Relaxed structures from a DFT study of O at the Σ17 (530)[001] symmetric tilt grain boundary in bcc Mo

They can include metastable forms and reference structures, such as a clean host or a free molecule. Learned potentials proposed many of the starting structures, and made any amorphous part.

A periodic cell (144 Mo and 1 O atoms), relaxed in r2SCAN with the first 24 atoms held:
145
Lattice="9.4523 0 0 4.7262 9.186 0 0 0 26.3686" pbc="T T T"
Mo 3.284 4.9 0.523
Mo 6.435 4.9 0.523
Mo 9.585 4.9 0.523
Mo 4.811 7.105 0.649
Mo 7.962 7.105 0.649
Mo 11.112 7.105 0.649
Mo 2.116 0.154 1.606
Mo 5.267 0.154 1.606
Mo 8.418 0.154 1.606
Mo 3.649 2.293 1.946
Mo 6.8 2.293 1.946
Mo 9.951 2.293 1.946
Mo 6.012 6.886 24.422
Mo 9.163 6.886 24.422
Mo 12.314 6.886 24.422
Mo 4.479 4.747 24.763
Mo 7.63 4.747 24.763
Mo 10.781 4.747 24.763
Mo 2.448 2.512 25.72
Mo 5.598 2.512 25.72
Mo 8.749 2.512 25.72
Mo 0.921 0.307 25.845
Mo 4.072 0.307 25.845
Mo 7.223 0.307 25.845
Mo 5.045 4.455 2.578
Mo 8.195 4.455 2.578
Mo 11.345 4.456 2.576
Mo 3.478 6.653 3.036
Mo 6.628 6.653 3.037
Mo 9.778 6.654 3.037
Mo 5.146 8.777 3.643
Mo 8.296 8.777 3.644
Mo 11.446 8.778 3.644
Mo 1.991 1.796 4.17
Mo 5.142 1.794 4.171
Mo 8.293 1.796 4.172
Mo 3.539 3.945 4.695
Mo 6.689 3.945 4.695
Mo 9.839 3.943 4.692
Mo 5.111 6.108 5.228
Mo 8.262 6.106 5.227
Mo 11.411 6.107 5.225
Mo 6.696 8.266 5.781
Mo 9.848 8.267 5.784
Mo 12.998 8.265 5.783
Mo 3.548 1.25 6.308
Mo 9.848 1.248 6.307
Mo 6.696 1.254 6.311
Mo 1.961 3.414 6.86
Mo 5.113 3.415 6.863
Mo 8.261 3.413 6.867
Mo 3.541 5.577 7.384
Mo 6.689 5.578 7.389
Mo 9.84 5.579 7.382
Mo 5.123 7.732 7.94
Mo 8.275 7.734 7.935
Mo 11.424 7.739 7.934
Mo 1.967 0.717 8.469
Mo 5.122 0.722 8.477
Mo 8.27 0.716 8.471
Mo 3.527 2.871 8.997
Mo 6.673 2.877 9.021
Mo 9.823 2.871 8.999
Mo 8.238 5.058 9.549
Mo 11.396 5.062 9.528
Mo 5.104 5.058 9.554
Mo 6.743 7.189 10.113
Mo 9.89 7.194 10.114
Mo 13.037 7.19 10.108
Mo 0.442 0.213 10.581
Mo 3.596 0.222 10.583
Mo 6.75 0.206 10.592
Mo 1.874 2.342 11.216
Mo 8.187 2.344 11.217
Mo 5.035 2.36 11.251
Mo 3.4 4.496 11.575
Mo 9.73 4.509 11.594
Mo 6.561 4.471 11.652
Mo 8.513 6.781 12.345
Mo 5.286 6.772 12.372
Mo 11.671 6.718 12.477
Mo 6.911 8.899 12.634
Mo 10.064 8.895 12.645
Mo 13.204 8.906 12.637
Mo 3.134 2.028 13.675
Mo 8.035 4.192 13.675
Mo 10.967 4.271 13.714
O 6.303 5.416 13.703
Mo 6.261 2.048 13.794
Mo 4.496 4.264 13.771
Mo 9.416 2.018 13.884
Mo 5.735 8.977 14.799
Mo 8.893 8.974 14.793
Mo 12.035 8.998 14.789
Mo 7.349 6.836 15.075
Mo 10.477 6.841 15.086
Mo 4.166 6.873 15.164
Mo 6.005 4.62 15.787
Mo 2.832 4.68 15.807
Mo 9.173 4.661 15.839
Mo 4.395 2.488 16.222
Mo 7.552 2.497 16.228
Mo 10.713 2.486 16.242
Mo 2.724 0.366 16.836
Mo 5.871 0.377 16.834
Mo 9.022 0.382 16.848
Mo 5.882 7.349 17.344
Mo 9.034 7.358 17.351
Mo 12.183 7.369 17.352
Mo 4.354 5.222 17.891
Mo 7.495 5.224 17.889
Mo 10.654 5.229 17.911
Mo 2.773 3.054 18.438
Mo 5.92 3.059 18.431
Mo 9.069 3.054 18.448
Mo 1.184 0.904 18.979
Mo 4.332 0.906 18.975
Mo 7.482 0.906 18.978
Mo 4.33 7.932 19.504
Mo 7.48 7.93 19.498
Mo 10.631 7.936 19.506
Mo 5.915 5.778 20.056
Mo 9.064 5.778 20.061
Mo 12.215 5.78 20.064
Mo 4.338 3.613 20.582
Mo 7.488 3.613 20.588
Mo 10.641 3.612 20.589
Mo 2.753 1.461 21.139
Mo 5.904 1.464 21.138
Mo 9.054 1.462 21.14
Mo 5.905 8.489 21.673
Mo 9.056 8.489 21.67
Mo 12.207 8.491 21.673
Mo 4.359 6.346 22.195
Mo 7.509 6.349 22.195
Mo 10.661 6.348 22.197
Mo 2.79 4.147 22.73
Mo 9.09 4.149 22.729
Mo 5.94 4.15 22.728
Mo 1.126 2.033 23.334
Mo 4.277 2.032 23.331
Mo 7.427 2.033 23.333
Mo 7.416 9.025 23.79
Mo 10.568 9.025 23.79
Mo 13.717 9.025 23.79

A periodic cell (144 Mo and 1 O atoms), relaxed in r2SCAN with the first 24 atoms held:
145
Lattice="9.4523 0 0 4.7262 9.186 0 0 0 26.3686" pbc="T T T"
Mo 3.284 4.9 0.523
Mo 6.435 4.9 0.523
Mo 9.585 4.9 0.523
Mo 4.811 7.105 0.649
Mo 7.962 7.105 0.649
Mo 11.112 7.105 0.649
Mo 2.116 0.154 1.606
Mo 5.267 0.154 1.606
Mo 8.418 0.154 1.606
Mo 3.649 2.293 1.946
Mo 6.8 2.293 1.946
Mo 9.951 2.293 1.946
Mo 6.012 6.886 24.422
Mo 9.163 6.886 24.422
Mo 12.314 6.886 24.422
Mo 4.479 4.747 24.763
Mo 7.63 4.747 24.763
Mo 10.781 4.747 24.763
Mo 2.448 2.512 25.72
Mo 5.598 2.512 25.72
Mo 8.749 2.512 25.72
Mo 0.921 0.307 25.845
Mo 4.072 0.307 25.845
Mo 7.223 0.307 25.845
Mo 5.048 4.436 2.575
Mo 8.2 4.437 2.577
Mo 11.35 4.437 2.577
Mo 3.484 6.632 3.035
Mo 6.636 6.63 3.033
Mo 9.786 6.631 3.035
Mo 5.146 8.747 3.639
Mo 8.298 8.746 3.636
Mo 11.448 8.747 3.638
Mo 1.993 1.761 4.173
Mo 5.144 1.76 4.171
Mo 8.294 1.761 4.171
Mo 3.542 3.904 4.694
Mo 6.694 3.904 4.693
Mo 9.844 3.904 4.694
Mo 5.113 6.062 5.223
Mo 8.265 6.062 5.226
Mo 11.416 6.062 5.225
Mo 6.701 8.213 5.778
Mo 9.851 8.213 5.781
Mo 13.003 8.216 5.782
Mo 3.55 1.191 6.3
Mo 6.701 1.191 6.303
Mo 9.854 1.193 6.308
Mo 1.965 3.353 6.863
Mo 5.109 3.352 6.858
Mo 8.265 3.351 6.86
Mo 3.544 5.51 7.386
Mo 6.692 5.51 7.381
Mo 9.843 5.51 7.389
Mo 5.132 7.653 7.921
Mo 8.282 7.66 7.93
Mo 11.435 7.655 7.925
Mo 1.992 0.645 8.462
Mo 5.126 0.645 8.47
Mo 8.285 0.646 8.479
Mo 3.527 2.783 9.004
Mo 6.661 2.785 8.995
Mo 9.823 2.789 9.007
Mo 5.084 4.98 9.537
Mo 8.235 4.975 9.528
Mo 11.393 4.978 9.529
Mo 6.759 7.094 10.111
Mo 9.914 7.098 10.126
Mo 13.059 7.09 10.135
Mo 0.507 0.039 10.526
Mo 6.774 0.085 10.544
Mo 3.639 0.088 10.577
Mo 1.886 2.261 11.24
Mo 4.962 2.246 11.297
Mo 8.024 2.292 11.273
Mo 3.374 4.41 11.584
Mo 6.526 4.414 11.578
Mo 9.685 4.488 11.564
O 9.607 1.403 12.142
Mo 11.718 6.671 12.532
Mo 5.442 6.651 12.614
Mo 8.583 6.681 12.578
Mo 7.092 8.769 12.687
Mo 13.386 8.783 12.7
Mo 10.209 8.874 12.656
Mo 4.556 4.286 13.725
Mo 7.712 4.291 13.728
Mo 10.867 4.282 13.705
Mo 2.965 2.122 13.975
Mo 6.092 2.137 13.952
Mo 9.226 2.127 14.1
Mo 5.82 9.081 14.808
Mo 8.942 9.086 14.778
Mo 12.077 9.087 14.775
Mo 4.247 6.923 15.139
Mo 10.548 6.925 15.14
Mo 7.412 6.915 15.164
Mo 2.81 4.79 15.781
Mo 5.968 4.789 15.779
Mo 9.117 4.801 15.791
Mo 4.373 2.589 16.264
Mo 7.529 2.588 16.281
Mo 10.681 2.595 16.271
Mo 9.042 0.449 16.846
Mo 2.748 0.454 16.848
Mo 5.89 0.455 16.838
Mo 5.89 7.452 17.373
Mo 9.043 7.454 17.372
Mo 12.193 7.455 17.364
Mo 4.34 5.303 17.897
Mo 7.49 5.298 17.902
Mo 10.642 5.3 17.9
Mo 2.771 3.135 18.446
Mo 5.917 3.134 18.438
Mo 9.07 3.135 18.44
Mo 1.183 0.978 18.99
Mo 4.333 0.974 18.991
Mo 7.483 0.974 18.991
Mo 4.331 7.995 19.513
Mo 7.483 7.995 19.512
Mo 10.634 7.995 19.51
Mo 5.914 5.836 20.065
Mo 9.066 5.837 20.065
Mo 12.217 5.839 20.063
Mo 4.336 3.667 20.589
Mo 7.486 3.666 20.593
Mo 10.639 3.667 20.594
Mo 2.754 1.506 21.148
Mo 5.904 1.507 21.145
Mo 9.055 1.509 21.145
Mo 5.903 8.531 21.679
Mo 9.055 8.53 21.68
Mo 12.205 8.531 21.68
Mo 4.36 6.381 22.2
Mo 7.51 6.382 22.201
Mo 10.662 6.382 22.202
Mo 2.788 4.18 22.727
Mo 5.939 4.179 22.728
Mo 9.09 4.179 22.728
Mo 1.119 2.055 23.338
Mo 4.27 2.055 23.335
Mo 7.421 2.055 23.338
Mo 7.414 9.043 23.793
Mo 10.565 9.043 23.792
Mo 13.716 9.044 23.792

A periodic cell (144 Mo and 1 O atoms), relaxed in r2SCAN with the first 24 atoms held:
145
Lattice="9.4523 0 0 4.7262 9.186 0 0 0 26.3686" pbc="T T T"
Mo 3.284 4.9 0.523
Mo 6.435 4.9 0.523
Mo 9.585 4.9 0.523
Mo 4.811 7.105 0.649
Mo 7.962 7.105 0.649
Mo 11.112 7.105 0.649
Mo 2.116 0.154 1.606
Mo 5.267 0.154 1.606
Mo 8.418 0.154 1.606
Mo 3.649 2.293 1.946
Mo 6.8 2.293 1.946
Mo 9.951 2.293 1.946
Mo 6.012 6.886 24.422
Mo 9.163 6.886 24.422
Mo 12.314 6.886 24.422
Mo 4.479 4.747 24.763
Mo 7.63 4.747 24.763
Mo 10.781 4.747 24.763
Mo 2.448 2.512 25.72
Mo 5.598 2.512 25.72
Mo 8.749 2.512 25.72
Mo 0.921 0.307 25.845
Mo 4.072 0.307 25.845
Mo 7.223 0.307 25.845
Mo 5.048 4.444 2.578
Mo 8.198 4.445 2.576
Mo 11.348 4.444 2.576
Mo 3.484 6.641 3.034
Mo 6.633 6.642 3.035
Mo 9.785 6.639 3.036
Mo 5.146 8.758 3.638
Mo 8.298 8.758 3.639
Mo 11.449 8.758 3.639
Mo 1.993 1.774 4.168
Mo 5.141 1.774 4.169
Mo 8.292 1.776 4.167
Mo 3.54 3.922 4.691
Mo 6.691 3.923 4.692
Mo 9.841 3.921 4.691
Mo 5.113 6.082 5.225
Mo 8.264 6.083 5.225
Mo 11.413 6.084 5.223
Mo 6.7 8.232 5.782
Mo 9.851 8.237 5.779
Mo 13 8.235 5.779
Mo 3.553 1.214 6.304
Mo 6.7 1.216 6.299
Mo 9.852 1.214 6.299
Mo 5.114 3.369 6.848
Mo 1.965 3.378 6.853
Mo 8.265 3.377 6.856
Mo 3.537 5.538 7.381
Mo 6.694 5.539 7.387
Mo 9.843 5.541 7.381
Mo 5.131 7.688 7.932
Mo 8.28 7.683 7.937
Mo 11.425 7.688 7.93
Mo 1.989 0.672 8.459
Mo 5.126 0.663 8.47
Mo 8.278 0.672 8.467
Mo 3.517 2.803 9.005
Mo 6.675 2.801 8.993
Mo 9.828 2.834 8.982
Mo 5.079 4.944 9.49
Mo 8.235 5.009 9.534
Mo 11.39 5.011 9.526
Mo 9.897 7.118 10.13
Mo 13.032 7.101 10.129
Mo 6.735 7.096 10.152
Mo 0.483 0.258 10.508
Mo 3.626 0.122 10.591
Mo 6.769 0.142 10.576
Mo 1.87 2.308 11.243
Mo 8.148 2.287 11.241
Mo 4.996 2.272 11.253
Mo 6.534 4.41 11.546
O 5.125 7.589 11.475
Mo 9.686 4.411 11.58
Mo 3.38 4.452 11.584
Mo 11.635 6.649 12.489
Mo 8.641 6.644 12.589
Mo 10.144 8.857 12.646
Mo 13.276 8.858 12.618
Mo 7.026 8.899 12.708
Mo 5.687 6.441 13.084
Mo 4.578 4.215 13.736
Mo 7.714 4.259 13.71
Mo 10.875 4.274 13.728
Mo 3.003 2.056 13.912
Mo 6.194 2.063 13.863
Mo 9.299 2.068 13.879
Mo 8.922 9.044 14.786
Mo 12.071 9.015 14.785
Mo 5.766 9.065 14.815
Mo 10.531 6.885 15.142
Mo 4.227 6.895 15.193
Mo 7.406 6.897 15.185
Mo 2.814 4.734 15.793
Mo 5.969 4.731 15.791
Mo 9.112 4.738 15.769
Mo 7.53 2.547 16.245
Mo 10.68 2.549 16.25
Mo 4.387 2.539 16.265
Mo 2.735 0.425 16.847
Mo 5.883 0.423 16.838
Mo 9.026 0.427 16.847
Mo 5.888 7.415 17.377
Mo 9.044 7.415 17.377
Mo 12.186 7.41 17.382
Mo 4.338 5.264 17.906
Mo 7.492 5.265 17.904
Mo 10.635 5.264 17.899
Mo 2.762 3.101 18.441
Mo 5.914 3.101 18.442
Mo 9.063 3.104 18.433
Mo 1.176 0.949 18.99
Mo 4.328 0.948 18.991
Mo 7.477 0.949 18.987
Mo 4.326 7.972 19.517
Mo 7.482 7.972 19.517
Mo 10.628 7.969 19.51
Mo 5.912 5.811 20.067
Mo 9.061 5.806 20.068
Mo 12.212 5.807 20.069
Mo 4.334 3.644 20.592
Mo 7.486 3.642 20.591
Mo 10.635 3.643 20.592
Mo 2.75 1.49 21.146
Mo 5.902 1.487 21.145
Mo 9.052 1.491 21.146
Mo 5.903 8.515 21.681
Mo 9.053 8.514 21.68
Mo 12.205 8.514 21.679
Mo 4.358 6.367 22.202
Mo 7.508 6.367 22.201
Mo 10.66 6.369 22.201
Mo 2.787 4.166 22.731
Mo 5.938 4.166 22.73
Mo 9.089 4.166 22.73
Mo 1.122 2.047 23.337
Mo 4.272 2.046 23.336
Mo 7.423 2.046 23.337
Mo 7.414 9.036 23.792
Mo 10.565 9.035 23.794
Mo 13.715 9.036 23.792

A periodic cell (144 Mo and 1 O atoms), relaxed in r2SCAN with the first 24 atoms held:
145
Lattice="9.4523 0 0 4.7262 9.186 0 0 0 26.3686" pbc="T T T"
Mo 3.284 4.9 0.523
Mo 6.435 4.9 0.523
Mo 9.585 4.9 0.523
Mo 4.811 7.105 0.649
Mo 7.962 7.105 0.649
Mo 11.112 7.105 0.649
Mo 2.116 0.154 1.606
Mo 5.267 0.154 1.606
Mo 8.418 0.154 1.606
Mo 3.649 2.293 1.946
Mo 6.8 2.293 1.946
Mo 9.951 2.293 1.946
Mo 6.012 6.886 24.422
Mo 9.163 6.886 24.422
Mo 12.314 6.886 24.422
Mo 4.479 4.747 24.763
Mo 7.63 4.747 24.763
Mo 10.781 4.747 24.763
Mo 2.448 2.512 25.72
Mo 5.598 2.512 25.72
Mo 8.749 2.512 25.72
Mo 0.921 0.307 25.845
Mo 4.072 0.307 25.845
Mo 7.223 0.307 25.845
Mo 5.047 4.444 2.576
Mo 8.198 4.444 2.578
Mo 11.349 4.445 2.576
Mo 3.484 6.639 3.036
Mo 6.635 6.641 3.034
Mo 9.784 6.642 3.035
Mo 5.147 8.758 3.639
Mo 8.297 8.758 3.638
Mo 11.448 8.758 3.639
Mo 1.99 1.776 4.168
Mo 5.143 1.774 4.168
Mo 8.292 1.774 4.169
Mo 3.539 3.921 4.692
Mo 6.691 3.922 4.691
Mo 9.842 3.923 4.692
Mo 5.111 6.084 5.223
Mo 8.264 6.082 5.225
Mo 11.415 6.083 5.225
Mo 6.699 8.235 5.779
Mo 9.851 8.232 5.782
Mo 13.002 8.238 5.779
Mo 3.551 1.214 6.3
Mo 6.704 1.214 6.304
Mo 9.851 1.216 6.299
Mo 8.265 3.369 6.848
Mo 1.963 3.378 6.856
Mo 5.116 3.378 6.853
Mo 3.541 5.542 7.381
Mo 6.688 5.538 7.381
Mo 9.845 5.54 7.387
Mo 5.124 7.689 7.93
Mo 8.282 7.689 7.932
Mo 11.43 7.684 7.938
Mo 1.977 0.672 8.467
Mo 5.14 0.673 8.459
Mo 8.277 0.663 8.47
Mo 3.526 2.835 8.982
Mo 6.668 2.803 9.005
Mo 9.826 2.801 8.993
Mo 8.23 4.944 9.491
Mo 5.088 5.011 9.526
Mo 11.386 5.01 9.534
Mo 6.73 7.102 10.13
Mo 13.048 7.118 10.131
Mo 9.885 7.096 10.152
Mo 3.634 0.259 10.508
Mo 0.467 0.142 10.576
Mo 6.777 0.122 10.591
Mo 1.847 2.287 11.241
Mo 5.022 2.308 11.243
Mo 8.147 2.272 11.252
Mo 9.685 4.41 11.546
O 8.276 7.589 11.475
Mo 3.385 4.411 11.58
Mo 6.531 4.453 11.584
Mo 5.333 6.649 12.489
Mo 11.792 6.643 12.59
Mo 6.975 8.858 12.618
Mo 13.294 8.857 12.647
Mo 10.175 8.898 12.707
Mo 8.838 6.44 13.084
Mo 7.73 4.213 13.736
Mo 4.574 4.273 13.728
Mo 10.865 4.259 13.71
Mo 2.999 2.067 13.878
Mo 6.155 2.055 13.913
Mo 9.346 2.062 13.861
Mo 5.77 9.013 14.785
Mo 12.073 9.043 14.786
Mo 8.917 9.065 14.815
Mo 4.229 6.884 15.142
Mo 7.378 6.894 15.193
Mo 10.557 6.896 15.186
Mo 2.811 4.737 15.77
Mo 5.965 4.732 15.793
Mo 9.12 4.73 15.791
Mo 4.379 2.547 16.25
Mo 10.681 2.546 16.245
Mo 7.538 2.538 16.265
Mo 2.725 0.426 16.848
Mo 5.886 0.424 16.848
Mo 9.034 0.422 16.838
Mo 5.885 7.409 17.382
Mo 9.039 7.414 17.377
Mo 12.195 7.413 17.377
Mo 4.335 5.263 17.899
Mo 7.489 5.263 17.906
Mo 10.644 5.264 17.904
Mo 2.762 3.103 18.433
Mo 5.913 3.1 18.441
Mo 9.065 3.1 18.442
Mo 1.176 0.948 18.987
Mo 4.327 0.948 18.99
Mo 7.48 0.948 18.991
Mo 4.327 7.968 19.51
Mo 7.477 7.971 19.517
Mo 10.633 7.971 19.517
Mo 5.911 5.806 20.069
Mo 9.064 5.81 20.067
Mo 12.212 5.806 20.068
Mo 4.334 3.643 20.592
Mo 7.486 3.643 20.592
Mo 10.637 3.642 20.591
Mo 2.751 1.49 21.146
Mo 5.901 1.489 21.146
Mo 9.053 1.487 21.145
Mo 5.904 8.514 21.679
Mo 9.054 8.514 21.681
Mo 12.204 8.513 21.679
Mo 4.359 6.369 22.2
Mo 7.509 6.367 22.202
Mo 10.659 6.366 22.201
Mo 2.788 4.166 22.73
Mo 5.938 4.165 22.731
Mo 9.089 4.165 22.73
Mo 1.122 2.046 23.337
Mo 4.273 2.046 23.337
Mo 7.423 2.046 23.336
Mo 7.414 9.035 23.793
Mo 10.565 9.035 23.792
Mo 13.716 9.035 23.794

A periodic cell (144 Mo and 1 O atoms), relaxed in r2SCAN with the first 24 atoms held:
145
Lattice="9.4523 0 0 4.7262 9.186 0 0 0 26.3686" pbc="T T T"
Mo 3.284 4.9 0.523
Mo 6.435 4.9 0.523
Mo 9.585 4.9 0.523
Mo 4.811 7.105 0.649
Mo 7.962 7.105 0.649
Mo 11.112 7.105 0.649
Mo 2.116 0.154 1.606
Mo 5.267 0.154 1.606
Mo 8.418 0.154 1.606
Mo 3.649 2.293 1.946
Mo 6.8 2.293 1.946
Mo 9.951 2.293 1.946
Mo 6.012 6.886 24.422
Mo 9.163 6.886 24.422
Mo 12.314 6.886 24.422
Mo 4.479 4.747 24.763
Mo 7.63 4.747 24.763
Mo 10.781 4.747 24.763
Mo 2.448 2.512 25.72
Mo 5.598 2.512 25.72
Mo 8.749 2.512 25.72
Mo 0.921 0.307 25.845
Mo 4.072 0.307 25.845
Mo 7.223 0.307 25.845
Mo 5.044 4.45 2.574
Mo 8.196 4.449 2.575
Mo 11.346 4.452 2.575
Mo 3.475 6.649 3.032
Mo 6.626 6.646 3.031
Mo 9.777 6.648 3.03
Mo 5.141 8.769 3.641
Mo 8.29 8.768 3.641
Mo 11.442 8.769 3.64
Mo 1.988 1.786 4.166
Mo 5.139 1.786 4.168
Mo 8.291 1.785 4.167
Mo 3.537 3.933 4.688
Mo 6.686 3.932 4.689
Mo 9.837 3.933 4.688
Mo 5.108 6.097 5.221
Mo 8.258 6.096 5.22
Mo 11.411 6.098 5.222
Mo 6.692 8.253 5.773
Mo 9.849 8.252 5.776
Mo 12.998 8.252 5.781
Mo 3.542 1.234 6.303
Mo 6.695 1.236 6.307
Mo 9.844 1.236 6.307
Mo 1.956 3.392 6.848
Mo 8.258 3.396 6.85
Mo 5.11 3.394 6.856
Mo 3.535 5.556 7.368
Mo 6.679 5.556 7.373
Mo 9.832 5.559 7.368
Mo 5.104 7.719 7.937
Mo 8.263 7.72 7.916
Mo 11.415 7.719 7.939
Mo 1.957 0.7 8.469
Mo 5.112 0.696 8.469
Mo 8.268 0.711 8.471
Mo 3.521 2.837 8.989
Mo 6.66 2.849 9.01
Mo 9.812 2.854 9.007
Mo 5.093 5.031 9.535
Mo 8.232 5.019 9.515
Mo 11.411 5.008 9.484
Mo 6.727 7.171 10.074
Mo 9.894 7.169 10.058
Mo 13.022 7.17 10.1
Mo 0.435 0.179 10.597
Mo 3.583 0.191 10.583
Mo 6.769 0.214 10.582
Mo 1.848 2.324 11.218
Mo 8.177 2.354 11.243
Mo 5.013 2.291 11.251
Mo 3.413 4.435 11.551
Mo 6.533 4.461 11.614
Mo 9.719 4.527 11.595
O 10.176 6.714 12.091
Mo 8.145 6.68 12.259
Mo 5.246 6.683 12.428
Mo 10.095 8.742 12.611
Mo 6.885 8.908 12.636
Mo 13.191 8.863 12.65
Mo 11.98 6.46 13.092
Mo 10.947 4.121 13.741
Mo 4.628 4.263 13.711
Mo 7.823 4.278 13.73
Mo 3.106 2.043 13.769
Mo 9.378 2.038 13.804
Mo 6.219 2.042 13.879
Mo 5.766 9.004 14.805
Mo 8.944 8.994 14.767
Mo 12.066 9.04 14.825
Mo 7.393 6.847 15.082
Mo 4.281 6.873 15.206
Mo 10.565 6.862 15.267
Mo 2.858 4.698 15.785
Mo 6.005 4.705 15.787
Mo 9.159 4.687 15.812
Mo 4.409 2.522 16.234
Mo 7.561 2.525 16.241
Mo 10.714 2.499 16.258
Mo 2.752 0.393 16.822
Mo 5.887 0.415 16.852
Mo 9.044 0.406 16.855
Mo 5.907 7.381 17.371
Mo 9.048 7.386 17.376
Mo 12.198 7.388 17.381
Mo 4.358 5.241 17.905
Mo 7.508 5.242 17.9
Mo 10.663 5.229 17.921
Mo 2.785 3.076 18.435
Mo 5.933 3.084 18.438
Mo 9.084 3.077 18.451
Mo 1.196 0.925 18.986
Mo 4.342 0.929 18.985
Mo 7.496 0.927 18.989
Mo 4.348 7.955 19.517
Mo 7.495 7.951 19.503
Mo 10.642 7.953 19.517
Mo 5.923 5.789 20.068
Mo 9.075 5.791 20.072
Mo 12.227 5.793 20.069
Mo 4.345 3.626 20.593
Mo 7.495 3.628 20.592
Mo 10.648 3.623 20.596
Mo 2.761 1.474 21.142
Mo 5.911 1.477 21.144
Mo 9.062 1.476 21.148
Mo 5.911 8.501 21.677
Mo 9.062 8.503 21.678
Mo 12.212 8.502 21.681
Mo 4.365 6.357 22.201
Mo 7.516 6.359 22.2
Mo 10.666 6.356 22.201
Mo 2.794 4.156 22.733
Mo 5.945 4.157 22.733
Mo 9.095 4.156 22.734
Mo 1.129 2.038 23.337
Mo 4.279 2.039 23.337
Mo 7.43 2.039 23.338
Mo 7.419 9.029 23.793
Mo 10.569 9.03 23.792
Mo 13.721 9.029 23.792

A slab (143 Mo and 1 O atoms), relaxed in r2SCAN with the first 24 atoms held:
144
Lattice="9.4523 0 0 4.7262 9.186 0 0 0 38.2" pbc="T T F"
Mo 6.023 6.921 17.161
Mo 9.173 6.921 17.161
Mo 12.324 6.921 17.161
Mo 4.504 4.785 17.497
Mo 7.655 4.785 17.497
Mo 10.805 4.785 17.497
Mo 2.467 2.535 18.453
Mo 5.617 2.535 18.453
Mo 8.768 2.535 18.453
Mo 0.922 0.34 18.576
Mo 4.073 0.34 18.576
Mo 7.224 0.34 18.576
Mo 3.309 4.919 19.626
Mo 6.46 4.919 19.626
Mo 9.611 4.919 19.626
Mo 4.865 7.111 19.786
Mo 8.016 7.111 19.786
Mo 11.166 7.111 19.786
Mo 2.136 0.156 20.697
Mo 5.287 0.156 20.697
Mo 8.438 0.156 20.697
Mo 3.657 2.296 21.05
Mo 6.808 2.296 21.05
Mo 9.958 2.296 21.05
Mo 4.357 4.058 6.492
Mo 7.508 4.058 6.492
Mo 10.658 4.058 6.492
Mo 2.776 2.1 6.912
Mo 5.927 2.1 6.912
Mo 9.078 2.1 6.912
Mo 5.925 9.107 7.471
Mo 9.076 9.107 7.471
Mo 12.227 9.107 7.471
Mo 4.348 6.978 7.934
Mo 7.499 6.978 7.934
Mo 10.65 6.978 7.934
Mo 2.775 4.778 8.415
Mo 5.926 4.778 8.415
Mo 9.077 4.778 8.415
Mo 4.351 2.585 9.036
Mo 7.502 2.585 9.036
Mo 10.653 2.586 9.036
Mo 2.772 0.433 9.54
Mo 5.923 0.432 9.54
Mo 9.074 0.433 9.54
Mo 5.925 7.447 10.055
Mo 9.076 7.447 10.055
Mo 12.226 7.447 10.055
Mo 4.353 5.301 10.603
Mo 7.504 5.301 10.603
Mo 10.654 5.301 10.603
Mo 2.773 3.144 11.171
Mo 5.924 3.144 11.171
Mo 9.075 3.144 11.171
Mo 1.197 0.974 11.714
Mo 4.348 0.974 11.714
Mo 7.499 0.974 11.714
Mo 4.348 8.009 12.229
Mo 7.499 8.009 12.229
Mo 10.649 8.009 12.229
Mo 5.927 5.857 12.777
Mo 9.078 5.856 12.777
Mo 12.229 5.856 12.776
Mo 4.35 3.685 13.319
Mo 7.501 3.685 13.319
Mo 10.652 3.685 13.319
Mo 2.767 1.529 13.872
Mo 5.918 1.529 13.871
Mo 9.069 1.529 13.872
Mo 5.92 8.549 14.403
Mo 9.071 8.549 14.402
Mo 12.222 8.548 14.402
Mo 4.374 6.406 14.927
Mo 7.524 6.406 14.927
Mo 10.675 6.406 14.927
Mo 2.802 4.208 15.453
Mo 5.953 4.208 15.452
Mo 9.104 4.208 15.453
Mo 1.132 2.083 16.062
Mo 4.282 2.083 16.062
Mo 7.433 2.083 16.062
Mo 7.426 9.074 16.515
Mo 10.577 9.075 16.516
Mo 13.727 9.075 16.515
Mo 5.073 4.442 21.681
Mo 8.224 4.442 21.681
Mo 11.374 4.442 21.682
Mo 3.502 6.639 22.149
Mo 6.656 6.639 22.149
Mo 9.805 6.639 22.147
Mo 5.164 8.76 22.74
Mo 8.314 8.764 22.748
Mo 11.467 8.765 22.748
Mo 2.012 1.772 23.276
Mo 5.163 1.772 23.278
Mo 8.316 1.774 23.277
Mo 3.559 3.912 23.799
Mo 6.714 3.912 23.799
Mo 9.863 3.919 23.801
Mo 5.135 6.08 24.332
Mo 8.287 6.08 24.334
Mo 11.434 6.08 24.334
Mo 6.719 8.241 24.886
Mo 9.868 8.236 24.883
Mo 13.015 8.241 24.886
Mo 3.567 1.219 25.431
Mo 6.714 1.22 25.431
Mo 9.867 1.221 25.417
Mo 1.988 3.373 25.973
Mo 5.138 3.374 25.975
Mo 8.288 3.374 25.976
Mo 3.563 5.522 26.478
Mo 6.711 5.52 26.48
Mo 9.863 5.531 26.507
Mo 5.137 7.692 27.033
Mo 8.287 7.692 27.03
Mo 11.441 7.694 27.034
Mo 1.996 0.671 27.596
Mo 5.142 0.656 27.592
Mo 8.285 0.671 27.597
Mo 9.865 2.813 28.142
Mo 3.566 2.809 28.151
Mo 6.709 2.809 28.152
Mo 5.135 4.983 28.67
Mo 8.288 4.992 28.683
Mo 11.437 4.992 28.681
Mo 6.703 7.15 29.148
Mo 13.031 7.151 29.147
Mo 9.867 7.184 29.202
Mo 0.412 0.146 29.801
Mo 3.565 0.128 29.774
Mo 6.712 0.13 29.781
Mo 5.135 2.272 30.234
Mo 1.975 2.356 30.266
Mo 8.302 2.353 30.266
Mo 3.563 4.507 30.713
Mo 6.714 4.505 30.713
Mo 9.86 4.41 30.765
Mo 8.259 6.645 31.316
Mo 11.47 6.644 31.312
Mo 5.14 6.671 31.253
Mo 6.739 8.636 31.689
Mo 12.991 8.638 31.691
O 9.867 5.915 32.271
